Relaxed structures from a DFT study of interstitial Na at the intrinsic stacking fault on (111) in GaSb (F-43m)

They can include metastable forms and reference structures, such as a clean host or a free molecule. Learned potentials proposed many of the starting structures, and made any amorphous part.

A guest at one site (Ga96NaSb96, charge +1), relaxed in r2SCAN:
193
Lattice="13.009 -7.5107 0 0 15.0215 0 0 0 28.3559" pbc="T T T"
Sb 10.84 -3.757 2.636
Sb 4.336 -0.001 2.634
Sb 8.672 -0.002 2.636
Sb 2.168 3.751 2.631
Sb 6.504 3.754 2.636
Sb 10.842 3.755 2.631
Sb -0.001 7.509 2.636
Sb 4.336 7.509 2.636
Sb 8.672 7.509 2.636
Sb 2.168 11.264 2.634
Sb 6.502 11.266 2.631
Sb -0.001 15.02 2.634
Ga 8.669 -5.007 3.509
Ga 2.168 -1.253 3.51
Ga 6.504 -1.254 3.513
Ga 10.841 -1.253 3.515
Ga 0.001 2.502 3.514
Ga 4.335 2.502 3.513
Ga 8.676 2.504 3.509
Ga 2.168 6.254 3.509
Ga 6.504 6.258 3.515
Ga 10.841 6.257 3.514
Ga 0 10.014 3.514
Ga 4.336 10.014 3.514
Sb 6.505 -1.256 6.172
Sb 10.84 -1.253 6.172
Sb 0.001 2.504 6.172
Sb 4.334 2.504 6.172
Sb 8.68 2.507 6.165
Sb 13.006 2.502 6.172
Sb 2.168 6.248 6.165
Sb 6.504 6.258 6.172
Sb 10.839 6.255 6.172
Sb 4.338 10.013 6.172
Sb 8.664 10.018 6.165
Sb 2.168 13.768 6.17
Ga 10.834 -6.257 7.026
Ga 4.333 -2.503 7.049
Ga 2.168 1.247 7.049
Ga 6.511 1.254 7.026
Ga 2.168 8.754 7.026
Ga 0.003 12.518 7.049
Ga 8.674 -2.504 7.055
Ga 13.007 -2.504 7.055
Ga 10.841 1.248 7.055
Ga 4.338 5.007 7.055
Ga 8.671 5.007 7.055
Ga 6.504 8.759 7.055
Sb 8.667 -2.499 9.711
Sb 13.006 -2.513 9.711
Sb 2.168 1.262 9.713
Sb 6.566 1.286 9.683
Sb 10.848 1.252 9.711
Sb 4.338 4.998 9.711
Sb 8.677 5.011 9.711
Sb 12.998 5 9.713
Sb 2.168 8.689 9.683
Sb 6.496 8.763 9.711
Sb 10.778 8.797 9.683
Sb 4.346 12.511 9.713
Ga 12.91 -7.454 10.573
Ga 6.513 -3.761 10.616
Ga 10.833 -3.737 10.611
Ga 8.693 -0.004 10.611
Ga 12.996 -0.017 10.611
Ga 4.435 0.056 10.573
Ga 10.832 3.749 10.615
Ga 2.168 3.765 10.616
Ga 6.512 3.773 10.611
Ga 4.349 7.494 10.611
Ga 8.652 7.507 10.611
Ga 2.168 11.151 10.573
Na 2.168 -1.253 11.809
Sb 10.832 -3.742 13.279
Sb 4.411 0.042 13.308
Sb 8.689 -0.003 13.279
Sb 12.998 -0.016 13.279
Sb 2.167 3.759 13.281
Sb 6.511 3.769 13.279
Sb 10.835 3.751 13.281
Sb 4.345 7.495 13.279
Sb 8.654 7.508 13.279
Sb 12.933 7.553 13.308
Sb 2.167 11.178 13.308
Sb 6.508 11.262 13.281
Ga 8.666 -2.5 14.187
Ga 13.005 -2.513 14.187
Ga 2.167 1.261 14.178
Ga 6.578 1.293 14.215
Ga 10.847 1.251 14.187
Ga 4.337 4.998 14.187
Ga 8.676 5.011 14.187
Ga 12.998 5 14.178
Ga 2.166 8.674 14.215
Ga 6.495 8.762 14.187
Ga 10.764 8.804 14.215
Ga 4.344 12.511 14.178
Sb 4.336 -2.504 16.842
Sb 8.672 -2.502 16.85
Sb 2.169 1.251 16.842
Sb 10.844 1.251 16.85
Sb -0.001 5.004 16.85
Sb 4.338 5.004 16.85
Sb 8.674 5.009 16.85
Sb 6.502 8.762 16.85
Sb 0 12.518 16.842
Sb 10.834 -6.255 16.868
Sb 6.513 1.255 16.868
Sb 2.169 8.753 16.868
Ga 6.506 -3.756 17.736
Ga 10.839 -3.749 17.745
Ga 0.003 -0.001 17.732
Ga 4.336 -0.001 17.732
Ga 8.681 -0.002 17.745
Ga 13.005 -0.006 17.744
Ga 2.169 3.755 17.736
Ga 6.508 3.762 17.745
Ga 10.841 3.755 17.736
Ga 4.342 7.505 17.745
Ga 8.666 7.509 17.745
Ga 2.169 11.267 17.732
Sb 10.839 -3.755 20.392
Sb 4.336 -0.001 20.382
Sb 8.674 -0.002 20.392
Sb 13.007 -0.003 20.392
Sb 2.167 3.752 20.385
Sb 6.505 3.756 20.392
Sb 10.842 3.755 20.385
Sb 4.337 7.507 20.392
Sb 8.669 7.509 20.392
Sb 13.007 7.51 20.382
Sb 2.167 11.264 20.382
Sb 6.502 11.265 20.385
Ga 8.671 -5.007 21.269
Ga 2.168 -1.253 21.263
Ga 6.504 -1.253 21.267
Ga 10.84 -1.253 21.276
Ga -0.001 2.502 21.267
Ga 4.336 2.502 21.267
Ga 8.674 2.503 21.269
Ga 2.168 6.256 21.269
Ga 6.504 6.258 21.276
Ga 10.84 6.258 21.267
Ga 0 10.013 21.267
Ga 4.336 10.013 21.267
Sb 6.503 -1.253 23.92
Sb 10.84 -1.253 23.926
Sb -0.001 2.501 23.92
Sb 4.336 2.501 23.92
Sb 8.673 2.503 23.922
Sb 2.167 6.256 23.922
Sb 6.504 6.257 23.926
Sb 10.841 6.258 23.92
Sb 0 10.013 23.92
Sb 4.335 10.013 23.92
Sb 8.671 10.013 23.922
Sb 2.167 13.768 23.916
Ga 8.671 -2.505 24.803
Ga 2.168 1.249 24.8
Ga 6.505 1.251 24.801
Ga 10.841 1.251 24.803
Ga 0 5.005 24.803
Ga 4.336 5.005 24.803
Ga 8.673 5.006 24.803
Ga 2.168 8.761 24.801
Ga 6.504 8.762 24.803
Ga 10.84 8.761 24.801
Ga 0.001 12.517 24.8
Ga 4.335 12.517 24.8
Sb 8.672 -2.505 27.456
Sb 2.167 1.249 27.453
Sb 6.504 1.25 27.455
Sb 10.84 1.25 27.456
Sb -0.001 5.005 27.456
Sb 4.335 5.005 27.456
Sb 8.672 5.006 27.456
Sb 2.167 8.761 27.455
Sb 6.504 8.761 27.456
Sb 10.84 8.761 27.455
Sb 0 12.517 27.453
Sb 4.334 12.517 27.453
Ga 10.841 -3.757 28.336
Ga 4.336 -0.001 28.334
Ga 8.672 -0.002 28.336
Ga 2.168 3.752 28.332
Ga 6.504 3.754 28.336
Ga 10.842 3.755 28.332
Ga 0 7.509 28.336
Ga 4.336 7.51 28.336
Ga 8.673 7.509 28.336
Ga 2.168 11.265 28.334
Ga 6.503 11.266 28.332
Ga 0 15.02 28.334

A guest at one site (Ga96NaSb96, charge +1), relaxed in r2SCAN:
193
Lattice="13.009 -7.5107 0 0 15.0215 0 0 0 28.3559" pbc="T T T"
Na 4.336 2.503 0.872
Sb 10.834 -3.753 2.645
Sb 8.676 -0.003 2.643
Sb 13.004 0.003 2.644
Sb 10.845 3.757 2.644
Sb 4.335 7.515 2.643
Sb 8.676 7.514 2.644
Sb 13.004 7.508 2.643
Sb 2.167 11.26 2.645
Sb 6.504 11.26 2.644
Sb 4.335 -0.034 2.664
Sb 2.138 3.772 2.664
Sb 6.533 3.772 2.665
Ga 8.672 -5.007 3.536
Ga 12.988 -5.018 3.54
Ga 6.523 -1.264 3.54
Ga 10.843 -1.253 3.536
Ga 8.693 2.493 3.54
Ga 2.166 6.282 3.541
Ga 6.505 6.282 3.54
Ga 10.838 6.258 3.536
Ga -0.001 10.014 3.536
Ga 4.336 10.017 3.536
Ga 2.148 13.757 3.54
Ga 4.336 2.503 3.672
Sb 13.001 -5.006 6.19
Sb 6.505 -1.259 6.19
Sb 10.839 -1.252 6.187
Sb 8.677 2.504 6.19
Sb 13.007 2.503 6.187
Sb 2.162 6.263 6.191
Sb 6.507 6.263 6.191
Sb 10.839 6.258 6.187
Sb 4.335 10.013 6.187
Sb 8.671 10.013 6.187
Sb 2.165 13.763 6.19
Sb 4.335 2.503 6.281
Ga 8.676 -2.507 7.074
Ga 13.005 -2.503 7.074
Ga 2.142 1.237 7.088
Ga 6.529 1.237 7.088
Ga 10.844 1.249 7.075
Ga 4.335 5.036 7.089
Ga 8.674 5.008 7.074
Ga 13.004 5.004 7.074
Ga 2.167 8.767 7.074
Ga 6.503 8.767 7.074
Ga 10.836 8.76 7.074
Ga 4.335 12.515 7.074
Sb 8.672 -2.505 9.723
Sb 13.006 -2.504 9.723
Sb 2.161 1.248 9.734
Sb 6.508 1.248 9.734
Sb 10.84 1.25 9.724
Sb 4.335 5.012 9.735
Sb 8.672 5.007 9.723
Sb 13.006 5.005 9.723
Sb 2.167 8.763 9.723
Sb 6.503 8.763 9.724
Sb 10.838 8.761 9.723
Sb 4.335 12.516 9.723
Ga 6.505 -3.756 10.609
Ga 10.84 -3.757 10.609
Ga 4.335 -0.004 10.61
Ga 8.677 -0.004 10.615
Ga 2.165 3.756 10.61
Ga 6.506 3.756 10.61
Ga 10.84 3.753 10.609
Ga 0 7.511 10.61
Ga 4.335 7.517 10.615
Ga 8.671 7.511 10.609
Ga 13.002 7.507 10.615
Ga 2.166 11.266 10.609
Sb 10.84 -3.757 13.276
Sb 4.335 -0.002 13.276
Sb 8.673 -0.003 13.28
Sb 2.166 3.754 13.277
Sb 6.504 3.754 13.277
Sb 10.839 3.753 13.276
Sb -0.001 7.509 13.276
Sb 4.335 7.511 13.28
Sb 8.671 7.509 13.276
Sb 13.006 7.508 13.28
Sb 2.167 11.265 13.276
Sb 6.503 11.265 13.276
Ga 8.671 -2.507 14.165
Ga 13.006 -2.505 14.165
Ga 2.166 1.25 14.164
Ga 6.502 1.25 14.164
Ga 10.84 1.25 14.165
Ga 4.334 5.005 14.164
Ga 8.671 5.006 14.165
Ga 13.006 5.004 14.165
Ga 2.165 8.762 14.166
Ga 6.503 8.761 14.165
Ga 10.837 8.761 14.166
Ga 4.334 12.515 14.165
Sb 10.841 -6.259 16.832
Sb 4.337 -2.504 16.832
Sb 8.674 -2.505 16.832
Sb 2.17 1.252 16.831
Sb 6.505 1.252 16.831
Sb 10.842 1.252 16.832
Sb 0.001 5.007 16.832
Sb 4.337 5.006 16.831
Sb 8.674 5.007 16.832
Sb 2.169 8.762 16.832
Sb 6.506 8.762 16.832
Sb 0.001 12.517 16.832
Ga 6.506 -3.756 17.715
Ga 10.842 -3.756 17.715
Ga 0.002 0 17.711
Ga 4.338 0 17.714
Ga 8.674 0 17.711
Ga 2.17 3.755 17.714
Ga 6.506 3.755 17.714
Ga 10.843 3.755 17.715
Ga 0.002 7.511 17.715
Ga 4.338 7.51 17.712
Ga 8.674 7.511 17.715
Ga 2.17 11.266 17.715
Sb 10.84 -3.756 20.368
Sb 0.002 0 20.363
Sb 4.337 -0.002 20.367
Sb 8.671 0 20.363
Sb 2.168 3.755 20.367
Sb 6.506 3.755 20.368
Sb 10.842 3.755 20.367
Sb -0.001 7.51 20.368
Sb 4.337 7.508 20.364
Sb 8.674 7.51 20.368
Sb 2.169 11.264 20.368
Sb 6.505 11.264 20.367
Ga 8.673 -5.008 21.247
Ga 2.169 -1.253 21.243
Ga 6.506 -1.253 21.243
Ga 10.838 -1.251 21.241
Ga 0 2.503 21.243
Ga 4.337 2.503 21.242
Ga 8.675 2.503 21.243
Ga 2.169 6.259 21.243
Ga 6.506 6.259 21.243
Ga 10.845 6.26 21.241
Ga 0.001 10.014 21.247
Ga 4.337 10.01 21.24
Sb 8.673 -5.008 23.904
Sb 13.005 -5.009 23.9
Sb 6.509 -1.256 23.9
Sb 10.833 -1.248 23.896
Sb 4.337 2.503 23.901
Sb 8.678 2.501 23.9
Sb 2.168 6.263 23.9
Sb 6.506 6.263 23.9
Sb 10.849 6.263 23.897
Sb 0.001 10.014 23.904
Sb 4.337 10.004 23.896
Sb 2.165 13.766 23.9
Ga 10.839 -6.259 24.788
Ga 8.675 -2.507 24.788
Ga 13.004 -2.5 24.758
Ga 2.168 1.251 24.768
Ga 6.507 1.251 24.767
Ga 10.845 1.252 24.788
Ga 4.337 5.009 24.768
Ga 8.679 5.01 24.758
Ga 2.167 8.765 24.788
Ga 6.507 8.764 24.788
Ga 0 12.515 24.788
Ga 4.337 12.511 24.758
Sb 10.842 -6.254 27.445
Sb 8.667 -2.505 27.445
Sb 12.932 -2.46 27.416
Sb 2.14 1.236 27.428
Sb 6.532 1.235 27.427
Sb 10.839 1.257 27.445
Sb 4.336 5.039 27.428
Sb 8.749 5.051 27.416
Sb 2.164 8.758 27.445
Sb 6.508 8.758 27.445
Sb 4.336 12.429 27.416
Sb 0.006 12.517 27.445
Ga 10.817 -3.763 28.35
Ga 4.337 -0.134 28.293
Ga 8.691 -0.01 28.348
Ga 13.004 0.024 28.349
Ga 10.865 3.748 28.349
Ga 2.053 3.823 28.293
Ga 6.62 3.821 28.294
Ga 4.336 7.532 28.348
Ga 8.678 7.535 28.349
Ga 12.991 7.5 28.348
Ga 2.15 11.249 28.35
Ga 6.523 11.249 28.349

A guest at one site (Ga96NaSb96, charge +1), relaxed in r2SCAN:
193
Lattice="13.009 -7.5107 0 0 15.0215 0 0 0 28.3559" pbc="T T T"
Na 2.168 1.252 1.751
Sb 10.831 -3.751 2.636
Sb 8.7 0.001 2.633
Sb 12.993 0.023 2.633
Sb 10.827 3.73 2.633
Sb 6.512 3.76 2.636
Sb 4.351 7.534 2.633
Sb 8.644 7.512 2.633
Sb 6.516 11.24 2.633
Sb 2.167 11.256 2.636
Sb 4.459 -0.072 2.69
Sb 2.167 3.897 2.691
Sb 12.886 7.439 2.69
Ga 10.853 -1.254 3.54
Ga 8.664 2.494 3.54
Ga 13.004 2.515 3.54
Ga 6.492 6.257 3.54
Ga 4.34 10.026 3.54
Ga 8.68 10.004 3.54
Ga 12.982 -4.992 3.554
Ga 6.625 -1.321 3.583
Ga 4.363 2.519 3.555
Ga 10.721 6.19 3.583
Ga 2.168 6.398 3.583
Ga 2.169 13.738 3.554
Sb 13.007 -5.006 6.2
Sb 6.514 -1.258 6.22
Sb 10.84 -1.25 6.19
Sb 4.337 2.505 6.201
Sb 8.673 2.503 6.19
Sb 13.007 2.503 6.19
Sb 2.167 6.271 6.22
Sb 6.504 6.261 6.19
Sb 10.83 6.253 6.219
Sb 4.337 10.014 6.19
Sb 8.671 10.013 6.19
Sb 2.167 13.768 6.2
Ga 10.835 -6.255 7.08
Ga 8.685 -2.51 7.089
Ga 13.003 -2.5 7.08
Ga 2.168 1.252 7.079
Ga 6.51 1.256 7.08
Ga 10.84 1.252 7.077
Ga 4.342 5.011 7.08
Ga 8.66 5 7.089
Ga 2.168 8.777 7.089
Ga 6.504 8.763 7.077
Ga 0 12.512 7.08
Ga 4.336 12.512 7.08
Sb 10.839 -6.259 9.728
Sb 4.336 -2.503 9.728
Sb 8.676 -2.506 9.735
Sb 2.167 1.252 9.727
Sb 6.504 1.252 9.728
Sb 10.84 1.252 9.725
Sb -0.001 5.008 9.728
Sb 4.335 5.008 9.728
Sb 8.667 5.005 9.734
Sb 13.007 5.007 9.728
Sb 2.167 8.768 9.734
Sb 6.503 8.763 9.725
Ga 6.505 -3.756 10.613
Ga 10.844 -3.757 10.618
Ga -0.001 0 10.613
Ga 4.336 0 10.613
Ga 8.674 0.001 10.613
Ga 2.168 3.757 10.613
Ga 6.501 3.754 10.618
Ga 10.84 3.755 10.613
Ga -0.001 7.513 10.613
Ga 4.337 7.513 10.613
Ga 8.671 7.511 10.613
Ga 2.168 11.27 10.618
Sb 13.008 -7.51 13.279
Sb 6.503 -3.756 13.278
Sb 10.84 -3.756 13.282
Sb 4.335 0 13.279
Sb 8.671 0.001 13.279
Sb 13.007 0 13.279
Sb 2.167 3.756 13.279
Sb 6.502 3.755 13.282
Sb 10.84 3.755 13.278
Sb 4.336 7.511 13.279
Sb 8.671 7.512 13.278
Sb 2.167 11.267 13.282
Ga 4.335 -2.503 14.168
Ga 8.67 -2.503 14.165
Ga 13.008 -2.503 14.168
Ga 2.166 1.252 14.167
Ga 6.502 1.251 14.168
Ga 10.839 1.252 14.168
Ga 4.333 5.008 14.168
Ga 8.672 5.008 14.166
Ga 13.006 5.007 14.168
Ga 2.166 8.761 14.166
Ga 6.503 8.762 14.168
Ga 10.839 8.762 14.168
Sb 10.84 -6.258 16.834
Sb 4.337 -2.503 16.834
Sb 8.67 -2.501 16.831
Sb 2.168 1.253 16.834
Sb 6.505 1.253 16.834
Sb 10.841 1.253 16.835
Sb 0 5.008 16.834
Sb 4.337 5.008 16.834
Sb 8.675 5.009 16.832
Sb 2.168 8.76 16.832
Sb 6.504 8.763 16.835
Sb 0 12.518 16.834
Ga 6.505 -3.754 17.717
Ga 10.838 -3.753 17.711
Ga 0 0.001 17.716
Ga 4.337 0.001 17.716
Ga 8.673 0.001 17.718
Ga 2.169 3.757 17.716
Ga 6.508 3.758 17.712
Ga 10.842 3.756 17.717
Ga 0 7.512 17.718
Ga 4.337 7.512 17.718
Ga 8.673 7.512 17.718
Ga 2.169 11.264 17.711
Sb 6.503 -3.756 20.37
Sb 10.833 -3.751 20.362
Sb 4.337 -0.001 20.368
Sb 8.672 0.001 20.37
Sb 13.008 0 20.37
Sb 2.167 3.757 20.368
Sb 6.511 3.759 20.362
Sb 10.841 3.755 20.37
Sb 4.336 7.51 20.37
Sb 8.672 7.511 20.37
Sb 13.006 7.51 20.367
Sb 2.167 11.258 20.362
Ga 8.671 -5.007 21.249
Ga 13.001 -5.003 21.23
Ga 6.505 -1.252 21.248
Ga 10.84 -1.251 21.249
Ga 4.343 2.508 21.23
Ga 8.673 2.504 21.248
Ga 2.168 6.26 21.248
Ga 6.504 6.26 21.249
Ga 10.839 6.259 21.248
Ga -0.001 10.014 21.248
Ga 4.336 10.014 21.248
Ga 2.168 13.761 21.23
Sb 12.984 -4.994 23.885
Sb 6.507 -1.254 23.905
Sb 10.838 -1.251 23.905
Sb 4.359 2.517 23.886
Sb 8.674 2.504 23.905
Sb 13.008 2.501 23.905
Sb 2.167 6.263 23.905
Sb 6.505 6.26 23.905
Sb 10.836 6.257 23.905
Sb 4.336 10.012 23.905
Sb 8.669 10.015 23.905
Sb 2.167 13.742 23.885
Ga 2.168 1.251 24.641
Ga 4.344 -2.507 24.786
Ga 8.675 -2.505 24.789
Ga 6.512 1.247 24.786
Ga 10.84 1.252 24.789
Ga 0 5.016 24.786
Ga 4.335 5.016 24.786
Ga 8.67 5.006 24.789
Ga 13.001 5.003 24.786
Ga 2.168 8.765 24.789
Ga 6.504 8.762 24.789
Ga 10.833 8.757 24.786
Sb 2.167 1.251 27.299
Sb 8.674 -2.505 27.446
Sb 12.997 -2.495 27.444
Sb 6.517 1.256 27.444
Sb 10.84 1.251 27.446
Sb 4.346 5.015 27.444
Sb 8.669 5.005 27.446
Sb 13.006 4.993 27.443
Sb 2.167 8.764 27.446
Sb 6.503 8.762 27.447
Sb 10.827 8.766 27.444
Sb 4.338 12.504 27.444
Ga 6.512 -3.758 28.332
Ga 10.839 -3.755 28.337
Ga 4.366 -0.018 28.314
Ga 8.678 -0.006 28.332
Ga 2.168 3.79 28.314
Ga 6.506 3.756 28.337
Ga 10.833 3.753 28.331
Ga 0.001 7.518 28.331
Ga 4.334 7.518 28.332
Ga 8.666 7.505 28.332
Ga 12.979 7.493 28.314
Ga 2.168 11.264 28.336

A guest at one site (Ga96NaSb96, charge +1), relaxed in r2SCAN:
193
Lattice="13.009 -7.5107 0 0 15.0215 0 0 0 28.3559" pbc="T T T"
Ga 10.842 -3.757 -0.002
Ga 8.693 -0.011 0.001
Ga 2.166 3.778 0.002
Ga 6.506 3.778 0.002
Ga 10.839 3.754 -0.002
Ga 0 7.51 -0.002
Ga 4.336 7.512 -0.002
Ga 8.672 7.511 -0.002
Ga 12.988 7.5 0.002
Ga 2.148 11.253 0.002
Ga 6.523 11.253 0.001
Ga 4.336 0 0.132
Sb 10.839 -3.756 2.648
Sb 10.84 3.755 2.648
Sb -0.001 7.51 2.649
Sb 4.335 7.509 2.648
Sb 8.672 7.51 2.649
Sb 4.335 -0.001 2.741
Sb 8.678 0.001 2.651
Sb 2.163 3.759 2.651
Sb 6.508 3.759 2.651
Sb 13.002 7.512 2.651
Sb 2.166 11.259 2.651
Sb 6.505 11.259 2.651
Ga 8.676 -5.01 3.536
Ga 13.006 -5.006 3.536
Ga 6.529 -1.267 3.55
Ga 10.844 -1.254 3.536
Ga 4.336 2.532 3.55
Ga 8.675 2.505 3.536
Ga 13.005 2.501 3.536
Ga 2.167 6.263 3.536
Ga 6.504 6.263 3.536
Ga 10.836 6.257 3.536
Ga 4.336 10.011 3.536
Ga 2.143 13.755 3.55
Sb 8.673 -5.008 6.187
Sb 13.007 -5.007 6.186
Sb 6.509 -1.256 6.197
Sb 10.841 -1.253 6.187
Sb 4.335 2.509 6.198
Sb 8.673 2.503 6.186
Sb 13.007 2.502 6.187
Sb 2.167 6.259 6.187
Sb 6.504 6.259 6.187
Sb 10.839 6.258 6.187
Sb 4.335 10.012 6.186
Sb 2.162 13.766 6.198
Ga 8.678 -2.507 7.074
Ga 2.165 1.253 7.069
Ga 6.506 1.252 7.069
Ga 10.841 1.251 7.068
Ga 0 5.007 7.068
Ga 4.336 5.013 7.074
Ga 8.672 5.007 7.068
Ga 13.003 5.003 7.074
Ga 2.167 8.762 7.068
Ga 6.505 8.762 7.068
Ga 10.84 8.761 7.068
Ga 4.336 12.515 7.069
Sb 10.84 -6.26 9.719
Sb 8.674 -2.505 9.722
Sb 2.167 1.251 9.719
Sb 6.504 1.251 9.719
Sb 10.84 1.251 9.719
Sb -0.001 5.006 9.719
Sb 4.335 5.008 9.723
Sb 8.672 5.006 9.719
Sb 13.006 5.005 9.723
Sb 2.167 8.762 9.719
Sb 6.504 8.762 9.719
Sb 4.335 12.517 9.719
Ga 6.504 -3.756 10.603
Ga 10.842 -3.757 10.605
Ga -0.001 0 10.603
Ga 4.336 -0.001 10.602
Ga 8.673 0 10.603
Ga 2.168 3.755 10.603
Ga 6.505 3.755 10.603
Ga 10.839 3.754 10.605
Ga 0 7.51 10.603
Ga 4.336 7.512 10.605
Ga 8.672 7.51 10.603
Ga 2.168 11.265 10.603
Sb 10.841 -3.757 13.272
Sb -0.001 0 13.271
Sb 4.336 -0.001 13.271
Sb 8.672 0 13.271
Sb 2.167 3.755 13.271
Sb 6.504 3.754 13.271
Sb 10.839 3.754 13.273
Sb -0.001 7.51 13.271
Sb 4.336 7.511 13.273
Sb 8.672 7.51 13.271
Sb 2.168 11.265 13.271
Sb 6.503 11.265 13.271
Ga 8.671 -2.505 14.156
Ga 2.167 1.251 14.158
Ga 6.503 1.251 14.158
Ga 10.84 1.25 14.159
Ga -0.001 5.006 14.159
Ga 4.335 5.006 14.156
Ga 8.671 5.006 14.159
Ga 2.166 8.761 14.159
Ga 6.504 8.761 14.159
Ga 10.839 8.761 14.159
Ga -0.001 12.517 14.156
Ga 4.335 12.517 14.158
Sb 10.84 -6.259 16.828
Sb 4.337 -2.504 16.827
Sb 8.672 -2.502 16.824
Sb 2.168 1.252 16.827
Sb 6.506 1.252 16.827
Sb 10.843 1.252 16.827
Sb 0 5.008 16.828
Sb 4.337 5.005 16.824
Sb 8.674 5.008 16.828
Sb 2.169 8.762 16.828
Sb 6.506 8.761 16.828
Sb 0.003 12.519 16.824
Ga 6.506 -3.756 17.707
Ga 10.839 -3.753 17.705
Ga 0.001 0.001 17.707
Ga 4.338 0.001 17.706
Ga 8.675 0.001 17.707
Ga 2.169 3.756 17.708
Ga 6.506 3.756 17.708
Ga 10.845 3.758 17.705
Ga 0.001 7.511 17.712
Ga 4.338 7.508 17.705
Ga 8.674 7.511 17.712
Ga 2.169 11.266 17.707
Sb 10.833 -3.751 20.358
Sb 4.336 0 20.362
Sb 8.678 -0.001 20.362
Sb 2.167 3.76 20.362
Sb 6.506 3.76 20.362
Sb 10.849 3.76 20.358
Sb 0 7.51 20.367
Sb 4.336 7.501 20.358
Sb 8.673 7.511 20.367
Sb 13.004 7.509 20.362
Sb 2.165 11.262 20.362
Sb 6.508 11.262 20.362
Ga 13.003 -5.004 21.22
Ga 6.507 -1.253 21.228
Ga 10.844 -1.252 21.249
Ga 4.337 2.505 21.229
Ga 8.68 2.507 21.22
Ga 2.167 6.261 21.249
Ga 6.507 6.261 21.249
Ga 10.838 6.259 21.249
Ga -0.001 10.012 21.249
Ga 4.337 10.007 21.219
Ga 8.674 10.012 21.249
Ga 2.167 13.769 21.228
Sb 12.932 -4.963 23.878
Sb 6.532 -1.268 23.888
Sb 10.838 -1.246 23.907
Sb 4.336 2.535 23.889
Sb 8.749 2.547 23.878
Sb 2.164 6.253 23.907
Sb 6.508 6.254 23.907
Sb 10.843 6.265 23.907
Sb 4.336 9.926 23.878
Sb 0.006 10.013 23.907
Sb 8.666 10.013 23.907
Sb 2.14 13.753 23.888
Ga 8.691 -2.514 24.81
Ga 13.003 -2.479 24.811
Ga 10.865 1.244 24.811
Ga 2.052 1.319 24.754
Ga 6.62 1.318 24.754
Ga 4.337 5.028 24.81
Ga 8.678 5.032 24.811
Ga 12.991 4.997 24.81
Ga 2.15 8.745 24.811
Ga 6.523 8.745 24.811
Ga 10.816 8.755 24.811
Ga 4.337 12.384 24.753
Na 4.336 0 25.689
Sb 8.676 -2.507 27.461
Sb 13.003 -2.501 27.462
Sb 2.138 1.268 27.481
Sb 6.533 1.268 27.481
Sb 10.846 1.254 27.462
Sb 4.336 5.011 27.461
Sb 8.677 5.01 27.462
Sb 13.004 5.004 27.461
Sb 2.167 8.756 27.462
Sb 6.504 8.756 27.462
Sb 10.835 8.765 27.462
Sb 4.335 12.483 27.481
